Relaxed structures from a DFT study of these cases:
- (2,4-dimethylpentadienyl)(ethylcyclopentadienyl)ruthenium adsorbed on a full inhibitor layer of trimethoxy(propyl)silane (bound by Si(nPr)(OMe)3 + H* → SiC5H13O2* + CH4O; 2.8 per nm²) on amorphous SiO2 with 4.1 OH per nm²
- the reaction O-H* + Ru(EtCp)(dmpd) → O-Ru(EtCp)* + Hdmpd (Ru(EtCp)(dmpd) = (2,4-dimethylpentadienyl)(ethylcyclopentadienyl)ruthenium) at a full inhibitor layer of trimethoxy(propyl)silane (bound by Si(nPr)(OMe)3 + H* → SiC5H13O2* + CH4O; 2.8 per nm²) on amorphous SiO2 with 4.1 OH per nm²
- the reaction O-[C5H13O2Si]* + Ru(EtCp)(dmpd) → O-Ru(EtCp)* + [C5H13O2Si]dmpd (Ru(EtCp)(dmpd) = (2,4-dimethylpentadienyl)(ethylcyclopentadienyl)ruthenium) at a full inhibitor layer of trimethoxy(propyl)silane (bound by Si(nPr)(OMe)3 + H* → SiC5H13O2* + CH4O; 2.8 per nm²) on amorphous SiO2 with 4.1 OH per nm²
- (2,4-dimethylpentadienyl)(ethylcyclopentadienyl)ruthenium adsorbed on a full inhibitor layer of trimethoxy(propyl)silane (bound by Si(nPr)(OMe)3 + H* → SiC5H13O2* + CH4O; 2.8 per nm²), less one molecule per cell, on amorphous SiO2 with 4.1 OH per nm²
- the reaction O-H* + Ru(EtCp)(dmpd) → O-Ru(EtCp)* + Hdmpd (Ru(EtCp)(dmpd) = (2,4-dimethylpentadienyl)(ethylcyclopentadienyl)ruthenium) at a full inhibitor layer of trimethoxy(propyl)silane (bound by Si(nPr)(OMe)3 + H* → SiC5H13O2* + CH4O; 2.8 per nm²), less one molecule per cell, on amorphous SiO2 with 4.1 OH per nm²
- the reaction O-[C5H13O2Si]* + Ru(EtCp)(dmpd) → O-Ru(EtCp)* + [C5H13O2Si]dmpd (Ru(EtCp)(dmpd) = (2,4-dimethylpentadienyl)(ethylcyclopentadienyl)ruthenium) at a full inhibitor layer of trimethoxy(propyl)silane (bound by Si(nPr)(OMe)3 + H* → SiC5H13O2* + CH4O; 2.8 per nm²), less one molecule per cell, on amorphous SiO2 with 4.1 OH per nm²

They can include metastable forms and reference structures, such as a clean host or a free molecule. Learned potentials proposed many of the starting structures, and made any amorphous part.

A slab (C29H68O66RuSi32), relaxed in r2SCAN+rVV10 with the first 34 atoms held:
196
Lattice="12.0481 0 0 -0.1842 12.0409 0 0 0 30" pbc="T T F"
H 6.495 8.504 6
H 1.397 2.37 6.221
H 5.891 4.253 6.189
H 11.44 11.547 6.236
O 0.269 11.591 6.618
O 0.771 2.226 6.933
O 8.161 3.645 7.092
H 10.633 4.226 7.212
Si 6.606 3.958 7.436
Si 6.571 8.685 7.449
Si 0.771 0.764 7.654
O 7.192 10.182 7.744
H 2.94 4.14 7.884
Si 9.444 3.98 8.027
O 5.941 2.668 8.148
O 7.549 7.546 8.092
O 5.076 8.57 8.086
O 2.237 0.405 8.21
O 6.488 5.182 8.481
O 9.145 0.083 8.704
O 11.695 0.874 8.784
O 9.067 5.368 8.81
O 3.884 10.753 8.875
O 9.703 2.679 8.951
Si 7.654 6.183 8.968
Si 7.948 10.878 9.001
Si 3.326 0.06 9.346
Si 10.2 1.178 9.301
Si 4.285 9.267 9.312
O 8.806 9.659 9.647
O 2.968 8.441 9.835
O 6.863 11.426 10.101
O 5.329 9.28 10.562
O 2.308 11.819 10.685
Si 3.01 4.314 9.336
O 2.962 5.902 9.531
O 4.469 1.17 9.666
Si 5.361 2.522 9.663
O 4.387 3.76 9.985
O 1.805 3.58 10.134
O 7.332 6.445 10.532
Si 2.805 7.045 10.639
O 6.56 2.635 10.77
O 10.366 1.099 10.899
Si 9.208 9.485 11.211
O 1.394 6.795 11.417
O 10.688 10.032 11.458
O 11.757 3.307 11.561
O 4.112 7.066 11.623
Si 1.33 3.347 11.667
O 9.038 7.97 11.711
Si 7.13 11.492 11.71
O 9.09 3.181 11.81
Si 10.512 2.35 11.913
Si 4.987 8.412 11.924
O 7.991 0.871 12.018
Si 7.631 2.438 11.969
Si 7.702 7.089 11.966
Si 1.976 0.324 12.103
O 8.176 10.35 12.099
O 1.974 1.948 12.208
O 0.292 11.862 12.312
O 6.424 7.957 12.511
O 1.796 4.574 12.637
Si 11.429 10.618 12.767
O 5.907 11.356 12.766
Si 1.243 6.096 12.916
O 4.055 9.315 12.888
O 8.061 6.003 13.084
O 2.719 11.658 13.212
O 0.292 9.386 13.273
O 10.781 1.836 13.407
O 7.116 2.802 13.457
H 9.439 3.915 13.629
O 11.903 5.934 13.741
O 2.008 7.252 13.788
O 10.366 11.258 13.826
Si 3.343 10.345 13.913
H 3.499 3.45 14.188
Si 1.152 8.534 14.359
Si 5.895 11.396 14.406
Si 10.34 0.707 14.476
O 9.355 4.246 14.53
H 4.543 4.808 14.637
Si 8.704 5.733 14.554
H 5.176 7.482 14.678
O 8.804 1.072 14.848
Si 7.431 1.96 14.838
O 6.26 0.848 14.947
O 2.29 9.569 14.857
O 4.444 10.921 14.922
C 3.895 4.018 15.03
O 9.82 6.826 14.972
O 6.921 10.356 15.088
Si 11.414 6.486 15.258
O 0.104 7.962 15.427
H 2.383 0.279 15.579
H 2.027 2.023 15.606
H 4.498 3.346 15.648
O 2.803 4.574 15.748
O 7.528 5.677 15.675
C 5.054 7.661 15.746
O 11.286 0.799 15.771
H 4.285 8.419 15.904
H 9.616 9.2 15.878
H 7.296 3.869 15.995
H 7.172 6.528 16.003
H 9.217 10.917 16.048
O 7.257 2.905 16.116
C 2.332 1.166 16.213
H 4.727 6.741 16.227
O 6.314 8.056 16.316
O 11.706 5.615 16.534
H 3.328 1.352 16.619
Si 6.708 9.643 16.559
C 9.343 9.983 16.59
O 0.24 10.671 16.724
H 5.652 4.788 16.873
H 10.73 3.63 16.953
Si 0.022 0.186 17.062
H 0.57 3.599 17.159
O 1.426 0.975 17.295
H 8.951 3.878 17.264
H 1.311 9.011 17.252
O 8.146 9.673 17.291
H 10.132 10.087 17.322
H 2.229 10.527 17.335
H 5.345 11.532 17.266
Si 2.658 4.845 17.359
O 2.499 6.478 17.535
H 8.757 7.398 17.5
H 11.295 8.29 17.455
C 1.258 10.063 17.522
H 4.524 10.05 17.642
C 9.954 3.864 17.665
C 5.507 10.53 17.677
C 5.567 4.603 17.943
C 1.222 3.828 17.996
H 4.057 3.082 18.088
H 6.252 3.775 18.141
H 3.651 8.083 18.084
H 9.968 0.35 18.238
H 1.682 2.877 18.292
C 4.145 4.16 18.282
C 9.47 7.318 18.299
C 10.799 7.842 18.3
H 7.093 6.03 18.4
H 5.495 6.726 18.437
C 3.003 7.325 18.533
C 11.013 0.391 18.571
Ru 10.856 5.647 18.573
H 1.028 10.145 18.589
C 6.061 5.831 18.682
H 11.169 1.419 18.914
C 10.076 3.652 19.045
H 2.182 7.843 19.035
C 5.986 10.662 19.132
H 6.941 11.195 19.142
C 0.498 4.345 19.201
H 3.588 6.795 19.29
H 7.965 3.793 19.415
H 3.974 4.249 19.361
H 6.891 8.7 19.361
H 10.903 10.434 19.411
C 9.277 6.705 19.573
C 11.407 7.587 19.552
C 11.307 3.88 19.727
H 5.274 11.289 19.68
C 11.026 11.47 19.745
H 6.017 5.693 19.768
H 8.708 2.28 19.918
C 8.856 3.364 19.873
H 8.376 6.232 19.931
H 0.354 7.872 19.851
H 5.205 8.78 19.886
C 6.149 9.332 19.855
H 2.07 5.617 19.999
H 0.002 11.552 20.125
C 1.435 4.79 20.307
C 10.471 6.862 20.355
H 9.014 11.631 20.529
H 2.095 3.96 20.587
H 11.199 3.928 20.809
H 8.948 3.732 20.896
H 6.478 9.482 20.886
C 10.044 11.744 20.878
H 0.897 5.101 21.201
H 10.343 0.724 21.254
H 10.189 11.059 21.716
C 10.579 6.566 21.815
H 10.003 5.668 22.055
H 11.616 6.365 22.088
H 9.019 7.969 22.384
H 10.646 8.644 22.436
C 10.057 7.748 22.638
H 10.112 7.536 23.707

A slab (C17H44O64RuSi31), relaxed in r2SCAN+rVV10 with the first 34 atoms held:
157
Lattice="12.0481 0 0 -0.1842 12.0409 0 0 0 30" pbc="T T F"
H 6.495 8.504 6
H 1.397 2.37 6.221
H 5.891 4.253 6.189
H 11.44 11.547 6.236
O 0.269 11.591 6.618
O 0.771 2.226 6.933
O 8.161 3.645 7.092
H 10.633 4.226 7.212
Si 6.606 3.958 7.436
Si 6.571 8.685 7.449
Si 0.771 0.764 7.654
O 7.192 10.182 7.744
H 2.94 4.14 7.884
Si 9.444 3.98 8.027
O 5.941 2.668 8.148
O 7.549 7.546 8.092
O 5.076 8.57 8.086
O 2.237 0.405 8.21
O 6.488 5.182 8.481
O 9.145 0.083 8.704
O 11.695 0.874 8.784
O 9.067 5.368 8.81
O 3.884 10.753 8.875
O 9.703 2.679 8.951
Si 7.654 6.183 8.968
Si 7.948 10.878 9.001
Si 3.326 0.06 9.346
Si 10.2 1.178 9.301
Si 4.285 9.267 9.312
O 8.806 9.659 9.647
O 2.968 8.441 9.835
O 6.863 11.426 10.101
O 5.329 9.28 10.562
O 2.308 11.819 10.685
Si 3.025 4.302 9.328
O 3.051 5.896 9.461
O 4.475 1.158 9.661
Si 5.365 2.508 9.661
O 4.384 3.735 9.996
O 1.8 3.613 10.138
O 7.315 6.454 10.524
Si 2.861 7.022 10.573
O 6.555 2.612 10.771
O 10.337 1.083 10.901
Si 9.195 9.469 11.217
O 1.412 6.787 11.255
O 11.73 3.265 11.535
O 10.664 10.039 11.489
O 4.131 7.041 11.595
Si 1.301 3.331 11.654
O 9.021 7.955 11.723
Si 7.108 11.466 11.716
O 9.048 3.154 11.846
Si 10.477 2.331 11.918
Si 4.976 8.404 11.922
O 7.966 0.843 12.039
Si 7.588 2.404 11.998
Si 7.674 7.081 11.969
Si 1.986 0.305 12.122
O 8.158 10.328 12.101
O 1.964 1.94 12.203
O 0.295 11.851 12.329
O 6.411 7.965 12.519
O 1.691 4.589 12.628
Si 1.152 6.137 12.724
Si 11.404 10.634 12.795
O 5.891 11.308 12.778
O 3.995 9.27 12.873
O 7.977 5.959 13.067
O 2.72 11.626 13.246
O 11.686 6.183 13.281
O 0.242 9.392 13.319
O 10.753 1.826 13.414
O 7.022 2.748 13.471
H 9.303 3.837 13.601
O 1.926 7.199 13.704
Si 3.322 10.29 13.941
O 10.359 11.275 13.877
Si 1.107 8.479 14.342
Si 5.916 11.306 14.424
Si 10.261 0.727 14.494
O 9.235 4.162 14.508
Si 8.587 5.649 14.543
H 1.167 3.064 14.75
O 8.721 1.063 14.827
Si 7.335 1.928 14.87
Si 11.334 6.425 14.898
O 9.736 6.728 14.923
O 2.254 9.493 14.874
O 4.484 10.762 14.944
O 6.212 0.762 14.986
H 4.345 7.456 15
O 7.022 10.297 15.033
O 0.053 7.823 15.372
C 1.643 3.169 15.723
O 11.857 5.19 15.728
O 7.433 5.594 15.679
O 11.108 0.875 15.846
H 2.522 2.533 15.788
H 9.95 9.697 15.807
H 1.904 4.21 15.871
H 6.959 6.436 15.868
H 7.214 3.83 16.05
C 4.707 7.646 16.012
O 6.109 7.908 15.976
O 7.148 2.864 16.157
O 1.542 0.314 16.291
Si 6.907 9.3 16.337
H 3.582 0.639 16.37
H 4.153 8.483 16.436
H 4.536 6.757 16.623
O 8.366 8.703 16.701
O 0.703 2.798 16.777
C 9.552 9.473 16.798
Si 0.282 1.184 16.855
C 2.78 0.24 16.992
H 2.816 11.233 17.206
H 10.289 8.886 17.346
H 9.378 10.414 17.336
Ru 11.307 4.391 17.475
H 9.167 6.279 17.6
H 5.08 10.306 17.64
H 6.534 11.261 17.706
C 6.166 10.229 17.768
H 2.756 0.798 17.936
H 11.73 10.618 17.926
H 8.625 3.659 18.053
C 9.753 5.599 18.203
C 9.46 4.211 18.46
C 11.854 0.654 18.563
H 6.397 7.521 18.639
H 10.775 0.817 18.656
H 11.516 6.836 18.83
C -0.065 11.209 18.812
C 10.983 5.895 18.867
H 1.012 11.084 18.948
C 6.498 9.634 19.144
H 4.864 8.205 19.191
H 0.275 1.276 19.331
C 10.466 3.685 19.331
C 5.947 8.226 19.342
H 7.584 9.614 19.278
C 11.444 4.703 19.549
H 10.504 2.684 19.727
H 6.104 10.292 19.925
H 10.163 10.719 19.881
H 1.407 5.231 19.963
C 11.245 10.655 20.023
H 11.496 9.608 20.203
H 6.151 7.861 20.35
H 0.998 3.571 20.357
C 0.623 4.598 20.391
H 11.492 11.221 20.925
C 0.359 5.011 21.841
H -0.003 6.039 21.89
H 11.65 4.37 22.296
H 1.269 4.942 22.439

A molecule (C12H24O2Si), relaxed in r2SCAN+rVV10:
39
C12H24O2Si
Si -0.016 0.372 -1.04
C 3.181 1.16 -1.977
C 2.349 0.105 -2.696
C 1.377 -0.64 -1.771
H 2.551 1.922 -1.513
H 3.781 0.706 -1.184
H 3.866 1.661 -2.663
H 1.784 0.571 -3.509
H 3.021 -0.615 -3.173
H 0.895 -1.456 -2.323
H 1.935 -1.132 -0.963
C 1.307 1.11 1.239
O 0.5 1.416 0.116
H 1.684 2.047 1.651
H 2.165 0.487 0.962
H 0.727 0.59 2.005
C -0.3 2.621 -2.542
O -0.73 1.323 -2.166
H -0.041 3.22 -1.666
H 0.568 2.573 -3.206
H -1.118 3.106 -3.076
C -1.369 -0.782 -0.419
C -2.019 -0.296 0.83
C -2.953 0.861 0.642
C -1.827 -0.816 2.059
C -1.008 -1.952 2.476
C -1.568 -2.72 3.642
C 0.165 -2.311 1.932
H -0.966 -1.79 -0.298
H -2.106 -0.806 -1.232
H -2.428 1.708 0.189
H -3.392 1.187 1.584
H -3.76 0.595 -0.049
H -2.421 -0.379 2.861
H -2.561 -3.112 3.408
H -1.687 -2.063 4.508
H -0.923 -3.55 3.925
H 0.634 -1.75 1.136
H 0.705 -3.174 2.302
